Relaxed structures from a DFT study of these cases:
- a 2-atom Cu cluster on monolayer MoTe2
- a single Cu adatom on monolayer MoTe2
- a 3-atom Cu cluster on monolayer MoTe2
- a 4-atom Cu cluster on monolayer MoTe2
- a 5-atom Cu cluster on monolayer MoTe2
- a 6-atom Cu cluster on monolayer MoTe2

They can include metastable forms and reference structures, such as a clean host or a free molecule. Learned potentials proposed many of the starting structures, and made any amorphous part.

A slab (Cu3Mo16Te32, net moment 0.9 μB), relaxed in PBEsol:
51
Lattice="13.9651 0 0 6.9826 12.0942 0 0 0 21.7983" pbc="T T F"
Te 1.741 1.01 1.938
Te 5.24 1.002 1.914
Te 8.729 1.009 1.932
Te 12.221 1.015 1.934
Te 6.989 4.043 1.933
Te 10.481 4.03 1.934
Te 13.96 4.029 1.903
Te 5.236 7.055 1.948
Te 8.725 7.051 1.942
Te 12.219 7.05 1.938
Te 6.977 10.077 1.942
Te 10.469 10.076 1.944
Te 13.961 10.084 1.914
Te 17.469 10.079 1.933
Te 3.484 4.037 1.982
Te 15.712 7.046 1.982
Mo 3.504 0.009 3.738
Mo 10.48 0.004 3.735
Mo 13.957 0.005 3.74
Mo 5.277 2.989 3.73
Mo 8.735 3.027 3.735
Mo 12.235 3.032 3.738
Mo 15.649 3.023 3.745
Mo 10.474 6.038 3.74
Mo 13.934 5.994 3.745
Mo 8.722 9.067 3.746
Mo 12.234 9.077 3.738
Mo 15.701 9.123 3.73
Mo 13.953 12.087 3.73
Mo 6.978 6.048 3.753
Mo 3.527 6.068 3.789
Mo 5.235 9.066 3.753
Te 1.74 1.001 5.543
Te 8.727 1.007 5.531
Te 12.216 1.016 5.543
Te 3.495 3.97 5.503
Te 10.479 4.024 5.543
Te 12.211 7.054 5.543
Te 15.66 7.089 5.503
Te 10.475 10.079 5.537
Te 5.249 0.994 5.551
Te 6.997 4.019 5.553
Te 13.958 4.027 5.595
Te 5.273 7.076 5.572
Te 8.742 7.053 5.554
Te 6.987 10.092 5.555
Te 13.96 10.096 5.551
Te 17.453 10.098 5.553
Cu 3.235 4.588 7.874
Cu 4.428 6.588 7.889
Cu 16.065 6.555 7.874

A slab (Cu3Mo16Te32, net moment 1 μB), relaxed in rev-vdW-DF2:
51
Lattice="14.1524 0 0 7.0762 12.2564 0 0 0 22.0907" pbc="T T F"
Te 1.765 1.022 1.979
Te 5.309 1.016 1.959
Te 8.845 1.021 1.983
Te 12.385 1.025 1.975
Te 3.531 4.094 2.029
Te 7.082 4.096 1.977
Te 10.618 4.085 1.975
Te 14.145 4.081 1.954
Te 8.841 7.145 1.989
Te 12.383 7.146 1.979
Te 15.925 7.139 2.029
Te 5.314 7.153 1.971
Te 7.07 10.213 1.989
Te 10.612 10.212 1.993
Te 14.148 10.218 1.959
Te 17.702 10.213 1.977
Mo 3.547 0.015 3.79
Mo 10.625 0.002 3.787
Mo 14.149 0.008 3.792
Mo 5.348 3.03 3.781
Mo 8.852 3.073 3.786
Mo 12.388 3.067 3.787
Mo 15.859 3.053 3.797
Mo 7.061 6.132 3.801
Mo 10.619 6.121 3.792
Mo 14.111 6.08 3.797
Mo 3.601 6.164 3.833
Mo 5.303 9.178 3.8
Mo 8.838 9.188 3.797
Mo 12.401 9.193 3.79
Mo 15.912 9.245 3.781
Mo 14.136 12.247 3.782
Te 1.764 1.013 5.606
Te 5.318 1.011 5.61
Te 8.844 1.02 5.585
Te 12.38 1.028 5.601
Te 3.543 4.034 5.552
Te 7.09 4.075 5.61
Te 10.619 4.079 5.601
Te 14.135 4.075 5.642
Te 8.856 7.145 5.607
Te 12.374 7.149 5.606
Te 5.348 7.173 5.642
Te 15.88 7.179 5.552
Te 7.078 10.225 5.607
Te 10.617 10.215 5.592
Te 14.149 10.228 5.61
Te 17.688 10.23 5.61
Cu 3.337 4.678 7.981
Cu 4.545 6.71 8.048
Cu 16.334 6.679 7.981

A slab (Cu3Mo16Te32, net moment 0.8 μB), relaxed in PBEsol:
51
Lattice="13.9651 0 0 6.9826 12.0942 0 0 0 21.7983" pbc="T T F"
Te 1.744 1.01 1.898
Te 5.239 1.009 1.911
Te 8.723 1.02 1.926
Te 12.216 1.023 1.923
Te 3.493 4.043 1.914
Te 6.991 4.02 1.926
Te 10.474 4.032 1.894
Te 5.228 7.047 1.925
Te 8.739 7.044 1.923
Te 6.976 10.074 1.938
Te 10.475 10.076 1.898
Te 13.976 10.074 1.914
Te 17.445 10.075 1.925
Te 13.956 4.068 2.027
Te 12.247 7.029 2.027
Te 15.677 7.035 2.022
Mo 0.011 0.018 3.723
Mo 10.471 0.003 3.72
Mo 1.8 2.992 3.727
Mo 5.225 3.025 3.721
Mo 8.753 3.038 3.727
Mo 12.15 3.027 3.75
Mo 6.984 6.043 3.72
Mo 10.442 5.985 3.75
Mo 8.749 9.071 3.723
Mo 12.219 9.134 3.727
Mo 19.183 9.059 3.732
Mo 10.463 12.088 3.704
Mo 13.96 12.083 3.721
Mo 3.517 6.024 3.756
Mo 15.703 9.105 3.756
Mo 13.975 6.053 3.892
Te 1.766 0.981 5.535
Te 5.23 1.004 5.513
Te 8.717 1.007 5.521
Te 12.209 0.987 5.534
Te 6.976 4.022 5.521
Te 5.273 7.05 5.546
Te 8.705 7.056 5.534
Te 6.984 10.079 5.513
Te 10.461 10.11 5.535
Te 17.47 10.112 5.546
Te 13.972 3.867 5.574
Te 3.51 4.011 5.559
Te 10.485 4.038 5.623
Te 12.081 7.143 5.574
Te 15.852 7.136 5.605
Te 13.957 10.105 5.559
Cu 14.003 6.069 6.845
Cu 12.019 4.921 7.457
Cu 13.479 5.766 9.052

A slab (Cu3Mo16Te32, net moment 0.9 μB), relaxed in rev-vdW-DF2:
51
Lattice="14.1524 0 0 7.0762 12.2564 0 0 0 22.0907" pbc="T T F"
Te 1.768 1.021 1.941
Te 10.613 4.085 1.938
Te 10.614 10.213 1.941
Te 5.31 1.023 1.96
Te 8.841 1.033 1.973
Te 12.379 1.034 1.969
Te 3.543 4.095 1.958
Te 7.084 4.076 1.973
Te 5.299 7.143 1.972
Te 8.854 7.139 1.969
Te 7.069 10.209 1.984
Te 14.163 10.213 1.958
Te 17.68 10.21 1.972
Te 14.145 4.116 2.064
Te 12.406 7.128 2.064
Te 15.889 7.131 2.062
Mo 0.011 0.018 3.774
Mo 10.612 0.002 3.774
Mo 1.825 3.03 3.774
Mo 5.297 3.067 3.774
Mo 8.87 3.079 3.779
Mo 12.314 3.068 3.798
Mo 3.562 6.105 3.806
Mo 7.077 6.125 3.774
Mo 10.584 6.066 3.798
Mo 8.866 9.193 3.774
Mo 15.913 9.224 3.806
Mo 19.44 9.181 3.786
Mo 12.382 9.258 3.774
Mo 10.603 12.25 3.756
Mo 14.149 12.246 3.774
Mo 14.159 6.132 3.931
Te 1.789 0.997 5.592
Te 5.3 1.017 5.57
Te 8.836 1.022 5.582
Te 12.373 1.003 5.591
Te 14.164 3.929 5.62
Te 3.555 4.066 5.615
Te 7.072 4.078 5.582
Te 5.339 7.143 5.604
Te 8.824 7.15 5.592
Te 12.254 7.238 5.62
Te 7.079 10.215 5.571
Te 10.603 10.244 5.592
Te 14.144 10.238 5.615
Te 17.701 10.244 5.604
Te 10.631 4.095 5.678
Te 16.046 7.221 5.66
Cu 14.179 6.144 6.95
Cu 12.161 4.976 7.591
Cu 13.66 5.844 9.192

A slab (Cu4Mo16Te32), relaxed in r2SCAN+rVV10:
52
Lattice="14.1584 0 0 7.0792 12.2615 0 0 0 22.1" pbc="T T F"
Te 1.769 1.008 1.99
Te 5.308 1.021 1.964
Te 8.85 1.027 1.986
Te 12.391 1.018 1.968
Te 3.545 4.081 1.958
Te 7.084 4.102 1.974
Te 10.618 4.103 1.974
Te 14.154 4.084 1.96
Te 8.85 7.148 2.002
Te 5.322 7.174 1.979
Te 12.374 7.173 1.969
Te 7.064 10.204 2.01
Te 10.634 10.206 2.015
Te 15.928 7.181 2.069
Te 14.187 10.193 2.081
Te 17.669 10.191 2.078
Mo 3.554 0.011 3.784
Mo 7.057 0.044 3.781
Mo 10.637 0.036 3.782
Mo 14.146 0.002 3.785
Mo 1.772 3.067 3.762
Mo 5.314 3.061 3.76
Mo 8.85 3.081 3.769
Mo 12.383 3.061 3.76
Mo 3.602 6.104 3.763
Mo 7.065 6.129 3.784
Mo 10.637 6.134 3.785
Mo 14.088 6.115 3.762
Mo 5.314 9.171 3.833
Mo 8.846 9.191 3.795
Mo 12.385 9.16 3.83
Mo 15.93 9.194 3.935
Te 1.769 1.029 5.564
Te 5.297 1.058 5.586
Te 8.847 1.051 5.568
Te 12.4 1.054 5.581
Te 3.552 4.061 5.561
Te 7.08 4.079 5.568
Te 10.62 4.082 5.566
Te 14.147 4.066 5.557
Te 15.929 6.967 5.594
Te 5.29 7.136 5.627
Te 8.849 7.136 5.575
Te 12.411 7.138 5.631
Te 7.101 10.225 5.598
Te 10.598 10.226 5.591
Te 14.056 10.315 5.648
Te 17.795 10.311 5.653
Cu 15.913 9.145 6.928
Cu 13.987 7.86 7.588
Cu 17.855 7.884 7.568
Cu 15.923 8.067 8.94

A slab (Cu4Mo16Te32), relaxed in r2SCAN+rVV10:
52
Lattice="14.1584 0 0 7.0792 12.2615 0 0 0 22.1" pbc="T T F"
Te 1.773 1.012 2.045
Te 5.305 1.02 2.014
Te 8.854 1.022 1.996
Te 12.4 1.021 2.008
Te 3.541 4.083 1.987
Te 7.082 4.092 1.996
Te 10.619 4.087 2.008
Te 14.154 4.089 1.99
Te 5.309 7.143 1.979
Te 12.388 7.148 1.99
Te 15.923 7.15 1.984
Te 8.854 7.163 2.008
Te 7.073 10.215 1.983
Te 10.612 10.226 2.044
Te 14.156 10.221 1.986
Te 17.69 10.222 1.979
Mo 3.564 0.014 3.846
Mo 5.311 3.081 3.79
Mo 8.845 3.063 3.796
Mo 12.395 3.072 3.799
Mo 15.922 3.103 3.792
Mo 3.538 6.129 3.776
Mo 7.077 6.135 3.79
Mo 10.628 6.133 3.799
Mo 14.154 6.128 3.786
Mo 8.808 9.202 3.807
Mo 12.418 9.172 3.791
Mo 15.925 9.196 3.776
Mo 19.451 9.186 3.764
Mo 7.064 12.223 3.808
Mo 14.172 12.255 3.79
Mo 17.701 12.258 3.79
Te 5.349 1.045 5.587
Te 8.861 1.018 5.59
Te 12.385 1.02 5.593
Te 1.748 1.065 5.594
Te 3.538 4.107 5.591
Te 7.082 4.1 5.59
Te 10.616 4.085 5.591
Te 14.153 4.104 5.597
Te 12.4 7.14 5.597
Te 5.296 7.152 5.575
Te 8.846 7.151 5.592
Te 15.93 7.154 5.573
Te 7.041 10.195 5.592
Te 10.646 10.176 5.594
Te 14.175 10.206 5.591
Te 17.691 10.207 5.574
Cu 4.446 0.511 7.905
Cu 7.943 10.706 7.933
Cu 2.089 0.463 7.995
Cu 10.301 10.76 8.002

A slab (Cu4Mo16Te32), relaxed in r2SCAN+rVV10:
52
Lattice="14.1584 0 0 7.0792 12.2615 0 0 0 22.1" pbc="T T F"
Te 1.773 1.023 2.002
Te 5.295 1.015 1.973
Te 8.853 1.021 1.964
Te 12.393 1.041 2.011
Te 3.526 4.078 1.973
Te 7.078 4.087 1.981
Te 14.147 4.064 1.974
Te 5.311 7.157 1.964
Te 15.932 7.151 1.956
Te 7.098 10.212 2.011
Te 10.594 10.219 1.973
Te 14.159 10.222 1.956
Te 17.711 10.226 1.996
Te 10.627 4.126 2.08
Te 8.886 7.14 2.08
Te 12.362 7.137 2.075
Mo 0.003 0.003 3.794
Mo 7.083 0.001 3.757
Mo 10.609 0.015 3.786
Mo 8.823 3.026 3.779
Mo 5.302 3.061 3.765
Mo 12.416 3.077 3.831
Mo 15.918 3.079 3.783
Mo 3.542 6.134 3.757
Mo 7.032 6.127 3.779
Mo 14.216 6.081 3.765
Mo 5.317 9.18 3.786
Mo 8.873 9.215 3.831
Mo 15.921 9.192 3.764
Mo 12.375 9.27 3.765
Mo 10.626 12.245 3.783
Mo 10.616 6.13 3.938
Te 1.783 1.029 5.575
Te 5.317 1.025 5.563
Te 8.823 0.994 5.585
Te 12.395 1.001 5.598
Te 3.546 4.093 5.563
Te 7.054 4.073 5.567
Te 14.159 4.112 5.636
Te 5.272 7.144 5.585
Te 12.553 7.247 5.586
Te 15.957 7.154 5.563
Te 7.063 10.234 5.598
Te 10.641 10.205 5.636
Te 14.174 10.242 5.563
Te 17.693 10.215 5.56
Te 10.588 3.949 5.653
Te 8.713 7.195 5.653
Cu 10.67 6.163 6.91
Cu 12.713 5.091 7.604
Cu 10.776 8.467 7.607
Cu 11.548 6.665 8.957

A slab (Cu4Mo16Te32), relaxed in PBEsol:
52
Lattice="13.9651 0 0 6.9826 12.0942 0 0 0 21.7983" pbc="T T F"
Te 8.734 1.008 1.932
Te 12.234 1.004 1.945
Te 3.49 4.025 1.924
Te 6.985 4.037 1.932
Te 10.476 4.032 1.946
Te 13.963 4.03 1.93
Te 5.236 7.045 1.916
Te 8.732 7.069 1.944
Te 12.217 7.053 1.93
Te 15.705 7.052 1.922
Te 6.978 10.076 1.925
Te 13.959 10.081 1.924
Te 17.447 10.083 1.916
Te 1.751 0.996 1.989
Te 5.232 1.005 1.956
Te 10.467 10.089 1.988
Mo 5.24 3.042 3.737
Mo 8.723 3.021 3.739
Mo 12.228 3.027 3.746
Mo 15.708 3.058 3.744
Mo 3.488 6.043 3.722
Mo 13.96 6.044 3.733
Mo 6.981 6.053 3.735
Mo 10.481 6.053 3.746
Mo 12.248 9.051 3.744
Mo 15.705 9.071 3.722
Mo 19.183 9.06 3.71
Mo 13.982 12.087 3.738
Mo 17.461 12.09 3.735
Mo 3.517 0.014 3.801
Mo 8.687 9.078 3.76
Mo 6.968 12.055 3.76
Te 5.284 1.035 5.542
Te 8.744 1.006 5.545
Te 6.989 4.046 5.545
Te 10.471 4.03 5.543
Te 5.222 7.052 5.529
Te 15.713 7.056 5.526
Te 6.936 10.052 5.549
Te 17.446 10.068 5.529
Te 1.724 1.048 5.561
Te 12.214 1.005 5.551
Te 13.961 4.047 5.552
Te 3.492 4.052 5.55
Te 12.231 7.043 5.552
Te 8.723 7.052 5.551
Te 10.498 10.038 5.561
Te 13.983 10.069 5.55
Cu 4.396 0.513 7.842
Cu 7.813 10.55 7.88
Cu 2.047 0.473 7.96
Cu 10.166 10.596 7.964

A slab (Cu4Mo16Te32), relaxed in rev-vdW-DF2:
52
Lattice="14.1524 0 0 7.0762 12.2564 0 0 0 22.0907" pbc="T T F"
Te 1.772 1.012 2.028
Te 5.306 1.021 1.997
Te 8.85 1.021 1.979
Te 12.395 1.018 1.989
Te 3.539 4.082 1.968
Te 7.078 4.091 1.979
Te 10.615 4.086 1.991
Te 14.148 4.086 1.972
Te 5.307 7.139 1.964
Te 12.382 7.145 1.972
Te 15.917 7.147 1.97
Te 8.847 7.161 1.989
Te 7.072 10.212 1.966
Te 10.608 10.22 2.028
Te 14.149 10.217 1.968
Te 17.681 10.219 1.963
Mo 3.564 0.014 3.844
Mo 5.309 3.081 3.789
Mo 8.84 3.061 3.792
Mo 12.393 3.067 3.797
Mo 15.918 3.101 3.79
Mo 3.536 6.124 3.776
Mo 7.075 6.133 3.789
Mo 10.622 6.135 3.797
Mo 14.146 6.125 3.784
Mo 8.803 9.198 3.807
Mo 12.414 9.171 3.79
Mo 15.917 9.193 3.776
Mo 19.443 9.183 3.761
Mo 7.06 12.217 3.808
Mo 14.168 12.25 3.789
Mo 17.694 12.253 3.789
Te 5.346 1.044 5.601
Te 8.858 1.019 5.605
Te 12.379 1.019 5.608
Te 1.749 1.061 5.607
Te 3.537 4.105 5.606
Te 7.08 4.098 5.605
Te 10.613 4.085 5.601
Te 14.149 4.1 5.609
Te 5.294 7.149 5.588
Te 8.841 7.148 5.608
Te 12.394 7.139 5.609
Te 15.923 7.151 5.584
Te 7.036 10.19 5.608
Te 10.639 10.175 5.607
Te 14.168 10.203 5.606
Te 17.684 10.202 5.588
Cu 4.465 0.528 7.979
Cu 7.915 10.692 8.011
Cu 2.078 0.483 8.056
Cu 10.307 10.743 8.061

A slab (Cu4Mo16Te32), relaxed in PBEsol:
52
Lattice="13.9651 0 0 6.9826 12.0942 0 0 0 21.7983" pbc="T T F"
Te 1.751 1.011 1.935
Te 5.223 1.002 1.907
Te 8.731 1.007 1.899
Te 12.222 1.029 1.946
Te 3.479 4.023 1.907
Te 6.986 4.033 1.918
Te 13.953 4.012 1.907
Te 5.237 7.058 1.899
Te 15.709 7.051 1.898
Te 7.002 10.07 1.946
Te 10.451 10.078 1.907
Te 13.961 10.079 1.898
Te 17.468 10.085 1.933
Te 10.484 4.076 2.029
Te 8.772 7.042 2.029
Te 12.19 7.037 2.03
Mo 0.004 0.002 3.735
Mo 6.984 0.002 3.702
Mo 10.461 0.015 3.731
Mo 5.231 3.02 3.708
Mo 8.7 2.983 3.728
Mo 15.699 3.039 3.725
Mo 3.494 6.048 3.702
Mo 6.933 6.043 3.728
Mo 14.021 5.992 3.722
Mo 5.243 9.052 3.731
Mo 12.2 9.146 3.722
Mo 15.703 9.066 3.713
Mo 10.481 12.076 3.725
Mo 12.256 3.034 3.779
Mo 8.755 9.096 3.779
Mo 10.473 6.047 3.905
Te 1.76 1.016 5.525
Te 5.244 1.013 5.516
Te 8.7 0.976 5.542
Te 3.499 4.035 5.515
Te 6.958 4.017 5.524
Te 5.195 7.046 5.543
Te 15.742 7.056 5.521
Te 13.981 10.105 5.521
Te 17.452 10.076 5.516
Te 12.228 0.981 5.55
Te 10.446 3.874 5.612
Te 13.973 4.05 5.597
Te 8.577 7.109 5.611
Te 12.393 7.155 5.561
Te 6.964 10.099 5.55
Te 10.494 10.076 5.597
Cu 10.507 6.068 6.862
Cu 12.547 5.009 7.554
Cu 10.618 8.364 7.556
Cu 11.379 6.569 8.911

A slab (Cu4Mo16Te32), relaxed in rev-vdW-DF2:
52
Lattice="14.1524 0 0 7.0762 12.2564 0 0 0 22.0907" pbc="T T F"
Te 8.849 1.02 1.946
Te 15.925 7.148 1.943
Te 5.308 7.154 1.946
Te 14.152 10.217 1.943
Te 1.771 1.023 1.982
Te 5.294 1.014 1.957
Te 12.386 1.04 1.994
Te 3.525 4.078 1.957
Te 7.075 4.085 1.962
Te 14.143 4.064 1.952
Te 7.094 10.207 1.994
Te 10.591 10.217 1.952
Te 17.703 10.221 1.979
Te 10.624 4.124 2.063
Te 8.883 7.138 2.063
Te 12.359 7.136 2.06
Mo 0.004 0.002 3.792
Mo 7.081 0.002 3.757
Mo 10.602 0.015 3.784
Mo 8.817 3.026 3.777
Mo 5.3 3.06 3.763
Mo 12.417 3.076 3.828
Mo 15.908 3.076 3.779
Mo 3.543 6.131 3.757
Mo 7.028 6.123 3.778
Mo 14.207 6.075 3.768
Mo 5.313 9.175 3.785
Mo 8.873 9.215 3.828
Mo 15.915 9.189 3.765
Mo 12.365 9.266 3.768
Mo 10.618 12.239 3.779
Mo 10.614 6.128 3.938
Te 1.781 1.029 5.589
Te 5.313 1.024 5.576
Te 8.82 0.995 5.601
Te 12.39 1 5.611
Te 3.543 4.089 5.576
Te 7.051 4.071 5.582
Te 5.271 7.141 5.601
Te 15.951 7.15 5.579
Te 12.547 7.244 5.596
Te 7.062 10.23 5.611
Te 14.167 10.239 5.579
Te 17.687 10.212 5.577
Te 10.584 3.948 5.658
Te 14.154 4.108 5.654
Te 8.711 7.192 5.658
Te 10.635 10.204 5.654
Cu 10.67 6.161 6.978
Cu 12.73 5.06 7.721
Cu 10.751 8.496 7.722
Cu 11.545 6.665 9.06

A slab (Cu5Mo16Te32, net moment 1 μB), relaxed in r2SCAN+rVV10:
53
Lattice="14.1584 0 0 7.0792 12.2615 0 0 0 22.1" pbc="T T F"
Te 1.774 1.006 1.99
Te 5.312 1.022 2.011
Te 8.846 0.991 1.977
Te 12.392 1.006 1.985
Te 3.533 4.089 1.989
Te 7.081 4.092 2.001
Te 10.645 4.098 1.968
Te 14.164 4.094 1.973
Te 5.299 7.159 1.994
Te 8.851 7.168 2.002
Te 12.386 7.168 2.018
Te 15.924 7.161 2.011
Te 7.074 10.204 2.01
Te 10.618 10.229 2.022
Te 14.154 10.229 2.027
Te 17.701 10.21 2.008
Mo 8.906 3.032 3.739
Mo 3.536 0.017 3.81
Mo 7.083 0.018 3.817
Mo 15.909 3.05 3.768
Mo 5.283 3.061 3.783
Mo 12.412 3.056 3.763
Mo 3.542 6.126 3.792
Mo 10.609 6.121 3.793
Mo 14.156 6.121 3.797
Mo 7.069 6.167 3.784
Mo 8.846 9.208 3.809
Mo 12.385 9.209 3.82
Mo 15.928 9.204 3.81
Mo 19.46 9.19 3.807
Mo 7.079 12.256 3.787
Mo 17.695 12.26 3.788
Te 7.137 4.063 5.522
Te 1.752 1.025 5.591
Te 5.305 1.048 5.64
Te 8.867 1.038 5.597
Te 12.394 1.019 5.575
Te 3.495 4.084 5.587
Te 10.64 4.061 5.556
Te 14.158 4.073 5.578
Te 5.298 7.124 5.617
Te 12.382 7.145 5.592
Te 8.839 7.155 5.606
Te 15.923 7.151 5.589
Te 7.07 10.231 5.599
Te 10.614 10.236 5.607
Te 14.161 10.227 5.609
Te 17.697 10.229 5.602
Cu 5.243 3.251 7.334
Cu 5.667 5.599 7.691
Cu 9.438 4.142 7.795
Cu 8.09 6.062 7.793
Cu 7.196 3.994 8.444

A slab (Cu5Mo16Te32, net moment 1 μB), relaxed in r2SCAN+rVV10:
53
Lattice="14.1584 0 0 7.0792 12.2615 0 0 0 22.1" pbc="T T F"
Te 1.775 1.022 1.994
Te 5.308 1.027 1.991
Te 8.854 1.036 1.999
Te 12.394 1.025 2.016
Te 3.542 4.089 2.006
Te 7.083 4.09 2.007
Te 10.614 4.09 2.001
Te 14.161 4.092 1.995
Te 12.383 7.147 1.994
Te 5.314 7.154 2.008
Te 8.845 7.15 2.001
Te 15.932 7.15 1.993
Te 7.078 10.213 2.002
Te 10.611 10.216 1.994
Te 14.145 10.209 2.005
Te 17.712 10.213 1.995
Mo 7.076 0.008 3.775
Mo 5.313 3.065 3.798
Mo 8.847 3.08 3.809
Mo 12.39 3.094 3.793
Mo 15.925 3.063 3.794
Mo 3.541 6.133 3.799
Mo 7.08 6.13 3.803
Mo 10.616 6.134 3.794
Mo 14.156 6.134 3.791
Mo 5.317 9.189 3.808
Mo 8.85 9.192 3.793
Mo 12.355 9.177 3.796
Mo 15.936 9.192 3.777
Mo 7.104 12.25 3.793
Mo 10.62 12.259 3.791
Mo 17.69 12.252 3.79
Te 14.146 10.211 5.545
Te 1.782 1.023 5.593
Te 5.313 1.016 5.588
Te 8.832 1.033 5.579
Te 12.401 1.029 5.558
Te 3.537 4.086 5.59
Te 7.071 4.092 5.603
Te 10.624 4.103 5.604
Te 14.166 4.097 5.593
Te 5.31 7.143 5.602
Te 12.383 7.139 5.593
Te 8.851 7.154 5.595
Te 15.925 7.159 5.588
Te 7.095 10.214 5.603
Te 10.604 10.221 5.592
Te 17.699 10.197 5.585
Cu 11.459 0.491 7.888
Cu 14.88 10.639 7.888
Cu 9.101 0.504 7.997
Cu 17.366 10.707 8.001
Cu 15.999 11.298 9.783

A slab (Cu5Mo16Te32, net moment 1 μB), relaxed in r2SCAN+rVV10:
53
Lattice="14.1584 0 0 7.0792 12.2615 0 0 0 22.1" pbc="T T F"
Te 1.773 1.022 2.007
Te 5.315 1.022 1.994
Te 8.849 1.02 1.99
Te 12.387 1.021 2.011
Te 3.535 4.084 1.998
Te 7.074 4.088 2.003
Te 10.621 4.087 2.016
Te 14.16 4.09 2.007
Te 5.308 7.148 2.003
Te 8.85 7.153 1.988
Te 12.389 7.156 1.992
Te 15.932 7.157 1.994
Te 7.08 10.22 2.016
Te 10.622 10.216 1.992
Te 14.162 10.22 1.99
Te 17.697 10.219 1.99
Mo 14.162 0.009 3.802
Mo 8.833 3.049 3.795
Mo 1.769 3.065 3.796
Mo 5.305 3.062 3.795
Mo 12.398 3.064 3.802
Mo 7.089 6.136 3.797
Mo 17.693 6.128 3.795
Mo 10.614 6.156 3.791
Mo 14.161 6.153 3.788
Mo 8.868 9.179 3.791
Mo 12.395 9.2 3.787
Mo 15.929 9.201 3.788
Mo 19.446 9.191 3.795
Mo 10.639 12.253 3.788
Mo 14.163 12.26 3.788
Mo 17.681 12.252 3.793
Te 1.795 1.024 5.59
Te 5.322 1.018 5.589
Te 8.841 1.014 5.6
Te 12.352 1.001 5.613
Te 3.538 4.086 5.595
Te 7.071 4.087 5.59
Te 10.603 4.091 5.562
Te 14.173 4.108 5.59
Te 5.305 7.145 5.59
Te 8.851 7.153 5.603
Te 12.391 7.169 5.589
Te 15.931 7.165 5.589
Te 7.074 10.203 5.562
Te 10.634 10.212 5.589
Te 14.161 10.219 5.584
Te 17.687 10.215 5.601
Cu 11.453 3.109 7.739
Cu 6.647 11.431 7.738
Cu 0.857 1.141 7.938
Cu 13.805 3.239 7.938
Cu 12.708 1.208 8.275

A slab (Cu5Mo16Te32, net moment 1 μB), relaxed in r2SCAN+rVV10:
53
Lattice="14.1584 0 0 7.0792 12.2615 0 0 0 22.1" pbc="T T F"
Te 1.791 1.035 1.957
Te 5.325 1.011 2.016
Te 8.87 1.01 2.045
Te 12.365 1.032 1.999
Te 3.548 4.082 1.964
Te 7.096 4.078 2.016
Te 10.623 4.09 2.026
Te 14.136 4.097 1.99
Te 5.308 7.127 1.957
Te 8.853 7.127 1.978
Te 12.368 7.164 2.023
Te 15.909 7.167 1.99
Te 7.08 10.217 1.999
Te 10.643 10.227 1.978
Te 14.158 10.213 2.026
Te 17.677 10.233 1.999
Mo 14.174 0.075 3.747
Mo 19.409 9.146 3.747
Mo 5.302 3.07 3.791
Mo 8.866 3.064 3.823
Mo 12.396 3.066 3.812
Mo 15.929 3.086 3.754
Mo 7.075 6.147 3.788
Mo 10.604 6.133 3.817
Mo 14.151 6.135 3.792
Mo 17.681 6.12 3.754
Mo 8.91 9.161 3.752
Mo 12.379 9.209 3.817
Mo 15.932 9.191 3.812
Mo 14.168 12.248 3.823
Mo 17.729 12.243 3.839
Mo 10.603 12.257 3.789
Te 7.09 10.212 5.458
Te 5.304 1.025 5.588
Te 8.856 1.018 5.617
Te 12.426 1.026 5.639
Te 1.79 1.071 5.576
Te 3.526 4.095 5.567
Te 7.074 4.091 5.588
Te 10.63 4.092 5.614
Te 14.175 4.099 5.585
Te 5.277 7.11 5.576
Te 15.927 7.133 5.585
Te 8.812 7.18 5.624
Te 12.392 7.151 5.602
Te 10.576 10.237 5.625
Te 14.16 10.206 5.615
Te 17.713 10.184 5.641
Cu 5.383 9.11 7.285
Cu 7.19 12.242 7.285
Cu 7.664 8.458 7.649
Cu 8.896 10.595 7.65
Cu 6.785 10.388 8.701

A slab (Cu5Mo16Te32, net moment 1 μB), relaxed in r2SCAN+rVV10:
53
Lattice="14.1584 0 0 7.0792 12.2615 0 0 0 22.1" pbc="T T F"
Te 1.766 1.02 1.998
Te 5.309 1.033 2.002
Te 8.843 1.03 1.974
Te 12.398 1.021 1.985
Te 3.541 4.082 1.99
Te 7.083 4.115 2.048
Te 10.622 4.079 1.983
Te 14.164 4.083 1.982
Te 5.32 7.143 2.048
Te 8.834 7.141 2.039
Te 15.931 7.149 1.977
Te 12.393 7.154 1.974
Te 7.079 10.222 1.998
Te 10.606 10.213 1.991
Te 14.152 10.222 1.991
Te 17.706 10.216 2.008
Mo 7.088 0.008 3.788
Mo 10.61 0.034 3.771
Mo 14.157 0.004 3.798
Mo 8.88 3.045 3.793
Mo 1.772 3.069 3.787
Mo 5.284 3.07 3.807
Mo 12.395 3.065 3.779
Mo 10.66 6.11 3.78
Mo 14.16 6.133 3.77
Mo 17.659 6.106 3.797
Mo 5.329 9.213 3.807
Mo 8.836 9.212 3.796
Mo 12.385 9.19 3.781
Mo 15.909 9.179 3.782
Mo 10.617 12.26 3.787
Mo 7.079 6.141 3.862
Te 17.671 10.245 5.542
Te 1.774 1.03 5.585
Te 5.304 1.007 5.585
Te 8.854 1.013 5.595
Te 12.384 1.037 5.582
Te 7.091 4.002 5.621
Te 3.517 4.075 5.609
Te 10.641 4.079 5.586
Te 14.157 4.091 5.572
Te 15.896 7.147 5.593
Te 5.21 7.164 5.608
Te 8.96 7.181 5.607
Te 12.412 7.15 5.577
Te 7.097 10.239 5.618
Te 10.625 10.224 5.584
Te 14.147 10.218 5.577
Cu 7.136 6.089 7.027
Cu 18.515 9.525 7.814
Cu 6.719 9.507 8.002
Cu 5.527 7.523 8.122
Cu 7.747 7.499 8.798
